Relaxed crystal structures

Er2UCo2 (C2/c), relaxed in r2SCAN:
{"group": "C2/c", "cell": {"a": 10.325, "b": 5.859, "c": 6.858, "beta": 103.22}, "sites": [["Er", "8f", 0.1554, 0.1011, 0.1454], ["U", "4e", 0, 0.5536, 0.25], ["Co", "8f", 0.1453, 0.3807, 0.5078]]}

Er2UCo2 (C2/m), relaxed in r2SCAN:
{"group": "C2/m", "cell": {"a": 11.146, "b": 3.511, "c": 5.913, "beta": 122.03}, "sites": [["Er", "4i", 0.1953, 0, 0.6949], ["U", "2a", 0, 0, 0], ["Co", "4i", 0.4881, 0, 0.7151]]}

Co2BeSi (P4/mmm), relaxed in r2SCAN:
{"group": "P4/mmm", "cell": {"a": 2.689, "c": 5.201}, "sites": [["Be", "1a", 0, 0, 0], ["Si", "1b", 0, 0, 0.5], ["Co", "2h", 0.5, 0.5, 0.2461]]}

Co2BeSi (P4/mmm), relaxed in r2SCAN:
{"group": "P4/mmm", "cell": {"a": 3.731, "c": 2.713}, "sites": [["Be", "1a", 0, 0, 0], ["Si", "1c", 0.5, 0.5, 0], ["Co", "2e", 0, 0.5, 0.5]]}

ErCo2In (Pmma), relaxed in r2SCAN:
{"group": "Pmma", "cell": {"a": 4.946, "b": 3.976, "c": 7.206}, "sites": [["Er", "2e", 0.25, 0, 0.2872], ["Co", "2b", 0, 0.5, 0], ["Co", "2e", 0.25, 0, 0.9153], ["In", "2f", 0.25, 0.5, 0.6447]]}
